Relaxed structures from a DFT study of these cases:
- an O vacancy with added 2 H near the interface of amorphous Al2O3 on amorphous In3GaZn2O8
- an O vacancy near the interface of amorphous Al2O3 on amorphous In3GaZn2O8

They can include metastable forms and reference structures, such as a clean host or a free molecule. Learned potentials proposed many of the starting structures, and made any amorphous part.

A periodic cell (Al52Ga10H2In30O157Zn20, charge +4), relaxed in HSE06:
271
Lattice="11 0 0 0 11 0 0 0 26.1985" pbc="T T T"
O 0.236 9.955 0.213
O 5.392 7.128 0.328
O 7.582 9.512 0.279
In 8.172 3.518 0.38
Zn 3.544 0.308 0.79
In 2.517 3.72 0.754
O 9.204 5.093 1.067
Ga 5.666 5.279 1.069
In 3.4 7.441 1.124
O 1.263 7.645 1.108
In 9.399 8.971 1.059
Zn 7.487 0.366 1.217
O 5.98 3.201 1.171
O 3.806 5.219 1.437
In 0.066 5.933 1.441
Zn 10.923 2.325 1.648
O 9.014 2.104 1.662
O 3.221 9.636 1.75
O 3.249 2.004 1.925
Zn 1.288 9.689 1.968
O 0.927 3.909 2.247
O 5.933 0.132 2.422
O 9.472 7.411 2.373
O 8.839 10.46 2.532
O 0.807 0.737 2.573
Zn 8.418 5.69 2.749
O 6.482 5.761 2.697
In 5.32 2.079 2.795
O 3.904 7.251 3.145
Ga 2.296 1.491 3.48
Zn 8.836 2.692 3.529
Zn 4.118 5.173 3.45
Ga 10.264 0.015 3.567
O 0.56 6.447 3.6
O 0.2 9.382 3.62
In 4.222 9.419 3.591
O 7.14 1.951 3.97
O 9.409 4.463 4.016
Ga 10.192 7.675 4.104
O 4.734 3.506 4.162
O 6.094 8.925 4.209
In 7.194 10.688 4.22
O 3.546 0.35 4.262
In 0.616 4.389 4.332
Zn 2.296 7.066 4.305
O 10.012 1.48 4.587
In 6.405 6.91 4.597
O 2.634 5.234 4.821
O 1.743 2.555 4.869
O 8.522 7.133 4.964
O 2.908 8.682 5.205
Zn 1.146 9.449 5.376
O 8.846 10.186 5.53
In 6.296 2.908 5.614
O 6.84 5.011 5.668
O 10.813 8.068 5.881
Zn 4.312 0.523 6.042
O 6.34 0.502 6.021
In 8.938 4.98 6.062
In 3.102 3.88 6.222
O 0.073 4.839 6.3
O 5.12 6.924 6.25
In 9.123 1.063 6.471
Zn 1.157 1.566 6.516
O 4.513 2.4 6.603
O 8.1 2.965 6.753
In 8.87 8.412 6.803
O 1.162 10.639 6.833
Zn 0.351 6.56 7.079
In 3.855 8.254 7.092
Zn 5.829 5.471 7.304
O 10.592 1.97 7.503
O 9.314 6.437 7.629
O 4.306 10.295 7.597
O 2.113 2.81 7.726
O 1.757 7.769 7.848
O 7.158 8.779 7.916
In 6.424 10.787 8.016
O 4.154 4.706 8.083
Ga 0.899 9.47 8.194
O 8.341 0.57 8.4
In 3.998 2.551 8.69
In 7.771 2.792 8.844
O 10.152 9.186 8.792
O 6.799 4.864 8.932
O 5.946 1.718 8.95
In 0.355 3.021 9.056
O 4.356 8.015 9.168
Zn 8.63 5.616 9.251
O 9.434 3.865 9.687
Zn 2.27 7.542 9.794
In 6.525 8.083 9.752
O 1.799 9.675 9.796
In 3.909 10.112 9.781
O 3.257 1.091 9.979
In 4.804 5.242 10.042
In 9.276 0.113 10.171
O 6.034 10.09 10.23
O 1.785 3.76 10.341
Ga 10.133 8.091 10.33
O 10.846 1.379 10.392
O 8.484 7.231 10.408
Zn 1.487 0.448 10.63
O 0.516 6.958 10.607
O 4.592 3.296 10.716
O 7.973 1.731 10.9
Zn 5.967 1.843 10.956
O 3.211 6.351 11.038
O 5.99 6.57 11.16
Ga 2.933 2.772 11.505
O 9.849 9.54 11.542
In 1.425 5.364 11.745
In 9.28 3.013 11.824
O 3.7 9.498 11.934
Zn 7.859 6.509 12.169
O 2.107 1.284 12.294
In 4.472 7.503 12.305
Zn 5.62 10.296 12.272
O 10.836 4.115 12.414
O 5.414 1.119 12.64
O 7.987 4.623 12.619
O 2.827 4.108 12.772
O 6.193 8.6 12.874
O 10.064 1.493 13.343
Ga 9.995 8.992 13.312
Ga 0.875 1.423 13.597
O 8.726 7.632 13.597
In 2.557 9.54 13.667
O 0.687 8.464 13.817
O 1.039 5.744 13.983
O 3.447 7.625 14.046
O 5.548 3.717 14.088
Al 7.24 4.175 14.11
Al 0.179 4.258 14.092
Ga 5.972 1.823 14.201
Zn 3.769 4.338 14.325
O 7.708 2.511 14.501
O 1.439 0.003 14.635
In 7.236 8.783 14.6
O 1.145 2.913 14.664
O 6.807 10.81 14.813
O 9.519 9.981 14.863
Al 0.842 7.123 14.963
In 9.127 1.124 15.185
O 9.9 4.489 15.288
O 7.351 5.563 15.323
Al 9.047 5.936 15.81
O 3.171 9.434 15.806
O 5.189 1.53 15.919
O 4.119 5.821 15.865
O 10.254 7.243 15.897
Al 3.682 7.685 15.852
O 5.781 7.697 15.98
O 3.116 3.566 16.265
Al 5.814 5.887 16.297
O 1.992 6.921 16.27
Al 9.873 8.97 16.304
Al 1.893 10.546 16.322
Al 6.303 0.259 16.419
Al 1.428 2.641 16.38
O 10.537 2.106 16.591
Al 2.552 5.269 16.723
O 8.163 8.648 16.695
O 2.16 1.177 16.948
Al 4.57 2.813 16.942
O 7.826 1.002 16.975
Al 10.202 3.778 17.031
O 5.818 4.094 16.974
O 0.367 9.7 17.002
O 0.927 4.324 17.114
Al 6.595 8.42 17.445
O 5.611 9.951 17.371
O 8.889 4.968 17.452
Al 7.236 4.506 17.852
O 4.016 7.802 17.912
O 6.657 6.202 18.04
Al 4.159 9.5 18.291
O 2.616 10.277 18.258
O 4.255 2.065 18.511
O 2.777 5.36 18.505
Al 7.869 1.395 18.65
Al 0.927 9.573 18.723
Al 2.583 1.146 18.769
O 10.124 3.364 18.898
O 1.516 2.595 18.951
O 7.489 3.196 19.028
Al 1.402 4.372 19.095
Al 2.968 7.011 19.074
O 1.473 7.935 19.223
O 6.82 8.522 19.214
O 6.438 0.623 19.272
O 9.335 0.866 19.42
Al 10.914 1.829 19.412
O 10.223 8.953 19.351
O 0.768 0.205 19.544
O 0.146 5.63 19.46
Al 9.592 4.851 19.703
Al 7.148 6.868 19.678
H 6.883 3.14 19.842
O 8.798 6.399 19.937
Al 10.851 7.343 19.901
Al 5.011 1.505 20.048
O 4.543 9.592 20.044
Al 9.472 10.281 20.24
Al 6.31 9.98 20.303
O 3.308 0.941 20.494
O 3.592 6.738 20.736
O 6.054 6.134 20.875
O 5.957 2.931 20.999
O 1.87 4.344 20.971
O 7.939 10.181 21.027
O 0.317 1.964 21.239
H 9.568 3.14 21.287
Al 0.878 0.228 21.445
O 9.33 4.078 21.361
O 5.563 0.422 21.477
O 1.994 9.843 21.485
Al 3.739 10.419 21.498
O 0.257 7.333 21.615
Al 5.866 4.587 21.719
O 10.364 10.39 21.714
Al 2.909 5.507 21.776
Al 4.971 7.462 21.791
O 6.206 8.715 21.888
Al 1.295 3.102 22.096
Al 6.47 1.678 22.386
O 4.224 4.502 22.425
Al 1.738 8.26 22.406
O 3.611 8.473 22.592
Al 7.531 9.572 22.63
O 8.104 2.262 22.835
Al 0.262 5.924 22.769
O 7.063 4.837 22.996
O 1.982 6.388 22.978
O 2.568 2.403 23.131
Al 8.706 4.142 23.106
O 0.451 4.138 23.248
O 3.901 10.948 23.302
O 0.903 0.38 23.379
O 9.607 5.943 23.4
O 8.95 8.897 23.41
Al 10.431 10.002 23.412
O 5.084 6.71 23.529
O 6.995 0.05 23.597
O 5.486 2.35 23.71
Al 3.989 3.266 23.675
O 0.706 8.781 23.832
Al 2.513 0.774 23.915
Al 4.093 8.04 24.248
Al 8.331 1.245 24.295
Al 6.429 5.87 24.319
Al 9.141 7.375 24.329
Al 5.323 10.875 24.391
O 9.75 0.247 24.585
O 9.287 3.582 24.691
O 7.472 7.187 24.845
O 5.357 9.164 24.808
Al 0.025 3.767 24.993
O 2.758 8.019 25.335
Al 0.401 0.524 25.439
O 3.928 3.36 25.402
O 2.197 0.486 25.572
O 6.419 4.694 25.597
Al 0.945 8.335 25.613
O 7.375 1.768 25.668
Al 5.593 2.514 25.695
O 10.219 7.635 25.674
O 5.006 0.805 25.818
O 0.319 2.245 25.858
O 0.997 4.879 25.927
Al 6.505 8.318 25.873

A periodic cell (Al52Ga10H2In30O157Zn20, charge +2), relaxed in HSE06:
271
Lattice="11 0 0 0 11 0 0 0 26.1985" pbc="T T T"
O 0.286 10.017 0.204
In 8.175 3.544 0.325
O 7.598 9.533 0.303
O 5.392 7.168 0.368
In 2.525 3.706 0.712
Zn 3.596 0.302 0.759
O 9.234 5.096 1.026
Ga 5.675 5.304 1.028
O 5.971 3.225 1.109
In 3.397 7.442 1.139
O 1.272 7.688 1.135
In 9.42 9.017 1.099
Zn 7.51 0.406 1.162
O 3.812 5.215 1.421
In 0.086 5.953 1.432
O 9.005 2.123 1.626
Zn 10.929 2.312 1.633
O 3.244 9.647 1.752
O 3.266 1.998 1.913
Zn 1.306 9.742 1.967
O 0.947 3.883 2.256
O 5.967 0.161 2.382
O 9.469 7.416 2.388
O 0.816 0.743 2.603
O 8.861 10.494 2.55
In 5.353 2.104 2.743
Zn 8.43 5.685 2.712
O 6.496 5.758 2.676
O 3.904 7.239 3.16
Zn 4.122 5.155 3.433
Ga 2.323 1.498 3.482
Zn 8.843 2.691 3.502
Ga 10.277 0.011 3.619
O 0.57 6.439 3.594
O 0.218 9.383 3.634
In 4.211 9.401 3.609
O 7.149 1.957 3.962
O 9.409 4.465 3.996
O 4.752 3.492 4.135
Ga 10.201 7.666 4.11
O 6.106 8.927 4.18
In 7.203 10.699 4.197
O 3.543 0.328 4.272
In 0.627 4.37 4.313
Zn 2.3 7.05 4.324
O 10.017 1.506 4.594
In 6.421 6.908 4.585
O 2.65 5.215 4.819
O 1.762 2.541 4.89
O 8.529 7.14 4.981
O 2.909 8.664 5.229
Zn 1.156 9.445 5.403
O 8.876 10.196 5.512
In 6.287 2.899 5.606
O 6.846 5.004 5.648
O 10.827 8.053 5.883
Zn 4.326 0.501 6.049
O 6.356 0.487 6.018
In 8.945 4.96 6.052
O 5.136 6.923 6.244
In 3.079 3.882 6.257
O 0.09 4.842 6.269
In 9.13 1.071 6.48
Zn 1.155 1.569 6.547
O 4.499 2.39 6.592
O 8.086 2.959 6.751
In 8.892 8.405 6.82
O 1.138 10.637 6.867
Zn 0.355 6.548 7.087
In 3.875 8.237 7.122
Zn 5.847 5.467 7.296
O 10.58 2.052 7.481
O 9.331 6.399 7.626
O 4.319 10.267 7.59
O 2.111 2.802 7.772
O 1.771 7.745 7.863
O 7.181 8.74 7.928
In 6.44 10.751 8.022
O 4.153 4.699 8.06
Ga 0.923 9.456 8.232
O 8.364 0.554 8.402
In 4.004 2.507 8.693
O 10.171 9.121 8.772
O 5.958 1.706 8.93
In 7.773 2.781 8.855
O 6.806 4.823 8.9
In 0.344 2.995 9.117
Zn 8.623 5.589 9.245
O 4.387 7.992 9.195
O 9.419 3.84 9.736
Zn 2.229 7.508 9.822
In 6.548 8.104 9.818
O 1.829 9.622 9.836
In 3.967 10.061 9.844
O 3.297 1.016 9.95
In 4.767 5.222 10.021
In 9.255 0.105 10.208
O 6.083 10.127 10.184
O 10.891 1.289 10.333
Ga 10.116 8.061 10.334
O 1.755 3.779 10.403
O 8.473 7.194 10.401
Zn 1.55 0.437 10.649
O 0.482 6.915 10.637
O 4.573 3.267 10.694
Zn 5.936 1.684 10.921
O 7.964 1.705 10.908
O 3.172 6.329 11.043
O 5.977 6.495 11.119
O 9.82 9.516 11.521
Ga 2.946 2.844 11.563
In 9.199 3.005 11.912
In 1.372 5.352 11.85
O 3.746 9.504 11.999
Zn 7.825 6.457 12.164
O 2.117 1.354 12.291
In 4.472 7.453 12.292
O 10.806 4.042 12.495
O 5.352 1.186 12.663
O 7.962 4.602 12.698
O 6.235 8.492 12.746
Zn 5.567 10.297 12.699
O 2.883 4.169 12.83
O 10.062 1.449 13.327
Ga 9.95 8.966 13.301
O 8.723 7.58 13.536
Ga 0.885 1.458 13.607
O 0.654 8.404 13.75
In 2.504 9.457 13.655
O 0.92 5.696 14.028
O 3.424 7.534 14.025
Ga 5.906 1.972 14.187
Al 0.031 4.225 14.211
O 5.6 3.829 14.252
Al 7.361 4.19 14.279
Zn 3.772 4.441 14.413
O 7.706 2.433 14.45
In 7.171 8.561 14.585
O 6.404 10.502 14.636
O 1.392 10.964 14.561
O 1.044 2.897 14.745
O 9.445 9.947 14.817
Al 0.794 7.114 14.963
In 9.187 1.11 15.204
O 9.661 4.428 15.326
O 7.339 5.59 15.449
O 3.115 9.393 15.742
O 5.281 1.567 15.928
O 4.073 5.788 15.936
O 10.249 7.274 15.876
Al 3.659 7.641 15.858
Al 9.035 5.981 15.992
O 5.677 7.656 15.957
O 1.952 6.908 16.25
Al 6.201 0.08 16.262
O 3.068 3.562 16.308
Al 9.8 8.981 16.29
Al 1.864 10.539 16.257
Al 5.778 5.853 16.422
Al 1.316 2.648 16.506
O 8.113 8.465 16.616
O 10.49 2.051 16.681
O 7.876 0.419 16.764
Al 2.441 5.239 16.758
O 2.16 1.154 16.855
Al 4.592 2.872 16.941
O 0.334 9.713 16.928
O 0.763 4.34 17.086
Al 9.868 3.651 17.201
O 5.77 4.183 17.235
O 5.545 9.87 17.346
Al 6.557 8.312 17.452
O 9 5.247 17.626
O 8.121 2.941 17.686
O 3.901 7.788 17.906
Al 7.354 4.499 18.003
O 6.657 6.367 18.018
O 2.587 10.279 18.218
Al 7.944 1.307 18.28
Al 4.117 9.471 18.297
O 4.237 2.058 18.443
O 2.595 5.365 18.526
Al 2.604 1.162 18.683
Al 0.873 9.615 18.657
O 1.467 2.557 18.785
Al 1.142 4.361 19.044
O 6.503 0.725 19.137
O 10.26 3.515 19.088
Al 2.822 7.017 19.059
O 6.812 8.596 19.205
O 10.129 9.081 19.203
O 9.323 0.928 19.319
O 1.363 8.011 19.283
O 0.73 0.183 19.543
Al 10.895 1.861 19.453
O 0.109 5.771 19.543
H 7.678 4.538 19.676
Al 7.16 6.936 19.678
Al 9.495 5.012 19.806
Al 10.615 7.443 19.773
Al 5.084 1.61 19.947
O 8.863 6.73 19.943
O 4.553 9.634 20.018
Al 6.335 10.07 20.209
Al 9.471 10.39 20.185
O 3.321 1 20.418
O 3.583 6.759 20.665
O 1.822 4.245 20.886
O 6.059 6.228 20.892
O 5.892 2.954 20.967
O 7.95 10.215 20.996
O 0.379 1.897 21.236
Al 0.914 0.195 21.395
O 5.59 0.465 21.366
Al 3.801 10.554 21.402
O 2.075 9.859 21.527
Al 5.872 4.613 21.61
O 9.713 4.616 21.559
Al 2.821 5.489 21.601
O 10.796 7.537 21.605
O 10.386 10.367 21.685
Al 4.956 7.468 21.798
O 6.161 8.772 21.929
H 10.03 8.007 21.967
Al 1.305 3.064 22.081
Al 6.467 1.74 22.291
O 4.186 4.583 22.356
Al 1.76 8.275 22.446
Al 10.954 5.691 22.473
O 1.656 6.413 22.544
Al 7.529 9.616 22.595
O 8.121 2.296 22.683
O 3.558 8.312 22.685
O 7.102 4.822 22.911
Al 8.742 4.066 22.958
O 2.634 2.362 23.067
O 3.966 10.926 23.237
O 0.57 4.082 23.3
O 0.925 0.371 23.408
O 8.98 8.892 23.362
Al 10.446 10.068 23.409
O 7.019 0.1 23.547
Al 4.003 3.317 23.594
O 5.162 6.704 23.57
O 5.51 2.404 23.663
O 9.671 5.94 23.67
O 0.697 8.8 23.837
Al 2.575 0.755 23.865
Al 8.434 1.44 24.237
Al 6.549 5.874 24.247
Al 4.145 7.992 24.301
Al 5.381 10.875 24.341
Al 9.183 7.417 24.413
O 9.763 0.31 24.563
O 9.306 3.389 24.579
O 5.359 9.182 24.843
O 7.5 7.228 24.877
Al 0.039 3.789 24.966
O 3.943 3.405 25.34
O 2.757 7.957 25.338
Al 0.463 0.561 25.387
O 2.266 0.507 25.536
O 7.381 1.81 25.609
Al 5.598 2.526 25.617
O 6.499 4.748 25.576
Al 0.959 8.371 25.623
O 5.029 0.819 25.761
O 10.225 7.736 25.761
O 0.382 2.273 25.869
Al 6.518 8.34 25.891
O 0.99 4.889 25.961

A periodic cell (Al52Ga10H2In30O157Zn20, charge +1, net moment 1 μB), relaxed in HSE06:
271
Lattice="11 0 0 0 11 0 0 0 26.1985" pbc="T T T"
O 7.529 9.478 0.25
O 0.298 10.045 0.207
In 8.212 3.528 0.436
O 5.495 7.178 0.576
In 2.558 3.75 0.705
Zn 6.934 0.239 0.819
Zn 3.585 0.337 0.774
O 9.225 5.168 1.031
Ga 5.722 5.309 1.069
In 3.439 7.466 1.099
O 1.294 7.705 1.127
In 9.372 9.079 1.081
O 5.992 3.184 1.157
O 3.856 5.221 1.433
In 0.086 6.003 1.422
Zn 0.038 2.394 1.623
O 9.167 2.241 1.712
O 3.257 9.666 1.744
O 3.287 2.021 1.929
Zn 1.319 9.703 1.955
O 1.025 3.962 2.272
O 5.853 0.125 2.432
O 9.468 7.48 2.4
O 0.855 0.778 2.575
O 8.853 10.485 2.585
Zn 8.467 5.723 2.744
In 5.347 2.118 2.794
O 6.524 5.684 2.754
O 3.9 7.264 3.147
Zn 4.128 5.179 3.44
Ga 10.319 0.066 3.518
Ga 2.338 1.513 3.488
Zn 8.874 2.693 3.553
O 0.571 6.485 3.606
O 0.252 9.425 3.643
In 4.254 9.429 3.582
O 7.157 1.949 3.96
O 9.44 4.48 4.027
Ga 10.209 7.721 4.115
O 4.735 3.508 4.192
O 6.132 8.924 4.194
In 7.256 10.689 4.165
O 3.526 0.331 4.295
In 0.648 4.421 4.32
Zn 2.311 7.089 4.306
O 10.034 1.463 4.623
In 6.439 6.904 4.599
O 2.663 5.255 4.842
O 1.768 2.564 4.888
O 8.547 7.131 4.996
O 2.941 8.684 5.239
Zn 1.184 9.474 5.399
In 6.316 2.876 5.629
O 8.826 10.159 5.599
O 6.865 4.988 5.684
O 10.842 8.081 5.896
O 6.357 0.48 6.006
Zn 4.337 0.488 6.051
In 8.964 4.967 6.065
In 3.121 3.865 6.22
O 0.107 4.844 6.293
O 5.17 6.928 6.272
In 9.152 1.032 6.497
Zn 1.164 1.579 6.535
O 4.52 2.373 6.611
O 8.116 2.936 6.763
In 8.889 8.395 6.839
O 1.168 10.644 6.883
Zn 0.376 6.561 7.073
In 3.889 8.238 7.126
Zn 5.863 5.457 7.314
O 10.597 2.016 7.505
O 9.346 6.406 7.645
O 4.33 10.268 7.611
O 2.127 2.814 7.758
O 1.785 7.746 7.875
O 7.186 8.734 7.975
In 6.451 10.745 8.013
O 4.174 4.693 8.076
Ga 0.934 9.453 8.232
O 8.368 0.547 8.422
In 4.011 2.513 8.696
O 10.186 9.129 8.801
O 5.965 1.698 8.936
In 7.787 2.766 8.861
O 6.825 4.809 8.925
In 0.365 2.993 9.11
O 4.384 7.998 9.218
Zn 8.635 5.583 9.255
O 9.438 3.833 9.738
Zn 2.256 7.5 9.827
O 1.836 9.627 9.842
In 3.968 10.075 9.847
In 6.552 8.115 9.857
O 3.29 1.036 9.971
In 4.794 5.207 10.036
In 9.27 0.088 10.213
O 6.077 10.139 10.211
Ga 10.136 8.05 10.348
O 10.885 1.303 10.363
O 1.771 3.76 10.409
O 8.491 7.185 10.422
Zn 1.539 0.428 10.656
O 4.593 3.256 10.708
O 0.508 6.911 10.657
Zn 5.952 1.67 10.928
O 7.974 1.69 10.915
O 3.19 6.309 11.055
O 5.993 6.49 11.14
O 9.831 9.506 11.537
Ga 2.961 2.806 11.558
In 9.228 2.982 11.898
In 1.393 5.329 11.859
O 3.739 9.502 12.005
Zn 7.846 6.423 12.171
O 2.118 1.326 12.303
In 4.476 7.455 12.294
O 10.818 4.034 12.502
O 5.36 1.184 12.679
O 7.981 4.57 12.7
Zn 5.557 10.299 12.704
O 2.887 4.129 12.834
O 6.234 8.505 12.75
O 10.054 1.426 13.332
Ga 9.945 8.951 13.313
O 8.713 7.569 13.544
Ga 0.876 1.438 13.609
In 2.494 9.447 13.658
O 0.648 8.385 13.757
O 3.422 7.528 14.022
O 0.93 5.671 14.053
Ga 5.918 1.954 14.212
Al 0.022 4.209 14.223
O 5.631 3.812 14.254
Al 7.399 4.171 14.294
Zn 3.806 4.414 14.396
O 7.714 2.409 14.482
In 7.166 8.558 14.594
O 1.38 10.947 14.569
O 6.384 10.491 14.673
O 1.022 2.869 14.75
O 9.434 9.929 14.829
Al 0.785 7.099 14.972
In 9.184 1.086 15.22
O 9.621 4.417 15.302
O 7.331 5.602 15.434
O 3.1 9.377 15.742
O 4.075 5.771 15.907
O 10.239 7.264 15.88
Al 3.657 7.629 15.854
O 5.28 1.559 15.953
Al 9.022 5.972 15.994
O 5.671 7.659 15.96
Al 6.185 0.065 16.304
O 3.068 3.532 16.279
O 1.951 6.891 16.25
Al 9.793 8.97 16.31
Al 1.857 10.524 16.265
Al 5.778 5.853 16.414
Al 1.297 2.626 16.512
O 8.105 8.465 16.63
O 10.466 2.037 16.691
Al 2.424 5.199 16.701
O 7.867 0.404 16.792
O 2.144 1.136 16.87
O 0.317 9.727 16.937
Al 4.586 2.868 16.954
O 0.74 4.317 17.042
Al 9.852 3.637 17.222
O 5.768 4.188 17.23
O 5.518 9.853 17.394
Al 6.552 8.297 17.47
O 8.974 5.228 17.618
O 8.099 2.928 17.733
O 3.89 7.751 17.882
Al 7.338 4.494 18.032
O 6.661 6.385 18.015
O 2.605 10.269 18.236
Al 7.942 1.286 18.313
Al 4.097 9.413 18.335
O 4.235 2.073 18.464
O 2.596 5.311 18.458
Al 2.592 1.148 18.7
Al 0.847 9.637 18.673
O 1.471 2.569 18.783
Al 1.139 4.368 19.041
Al 2.721 6.977 18.954
O 6.486 0.688 19.149
O 10.259 3.518 19.093
O 1.35 8.031 19.19
O 6.812 8.603 19.225
O 9.328 0.923 19.345
O 10.137 9.099 19.256
O 0.11 5.8 19.427
Al 10.9 1.868 19.477
H 4.634 4.583 19.546
O 0.761 0.212 19.552
H 7.637 4.589 19.703
Al 7.196 6.941 19.691
Al 9.536 5.046 19.81
Al 10.664 7.467 19.888
Al 5.09 1.613 19.975
O 8.887 6.743 19.975
O 4.527 9.4 20.134
Al 9.468 10.388 20.235
Al 6.357 10.072 20.262
O 3.357 0.929 20.391
O 3.459 6.769 20.557
O 5.982 6.327 20.846
O 1.805 4.322 20.893
O 5.92 2.925 21.002
O 7.95 10.242 21.037
O 0.412 1.927 21.239
Al 4.813 7.78 21.314
Al 0.907 0.215 21.446
O 5.563 0.429 21.363
O 9.759 4.662 21.545
O 2.049 9.865 21.541
Al 3.764 10.523 21.457
Al 5.866 4.659 21.551
O 0.074 7.477 21.607
Al 2.848 5.533 21.652
O 10.373 10.424 21.723
O 6.168 8.778 21.928
Al 1.307 3.119 22.084
O 4.216 4.589 22.314
Al 6.494 1.702 22.35
Al 1.637 8.202 22.387
Al 0.018 5.796 22.476
O 3.578 8.292 22.567
Al 7.515 9.621 22.633
O 8.14 2.34 22.712
O 1.791 6.348 22.778
O 7.098 4.869 22.87
O 2.664 2.418 23.047
Al 8.783 4.173 22.963
O 0.545 4.086 23.305
O 3.946 10.944 23.265
O 0.949 0.418 23.418
Al 10.4 10.037 23.425
O 6.945 0.106 23.523
O 8.923 8.941 23.461
Al 4.035 3.371 23.597
O 5.52 2.419 23.695
O 9.68 5.915 23.675
Al 2.581 0.828 23.867
O 0.685 8.828 23.851
O 4.981 6.481 23.997
Al 4.088 7.926 24.203
Al 8.577 1.616 24.288
Al 6.504 5.797 24.284
Al 5.362 10.821 24.341
Al 9.178 7.413 24.392
O 9.788 0.352 24.568
O 9.315 3.4 24.606
O 5.324 9.119 24.805
O 7.498 7.151 24.856
Al 0.059 3.819 24.967
O 2.758 8.033 25.331
Al 0.487 0.58 25.374
O 3.958 3.369 25.356
O 2.305 0.561 25.541
O 7.43 1.815 25.636
Al 5.653 2.579 25.614
O 6.54 4.648 25.616
Al 0.957 8.398 25.613
O 5.157 0.766 25.829
O 10.206 7.762 25.767
Al 6.484 8.244 25.826
O 0.42 2.3 25.851
O 0.998 4.916 25.972
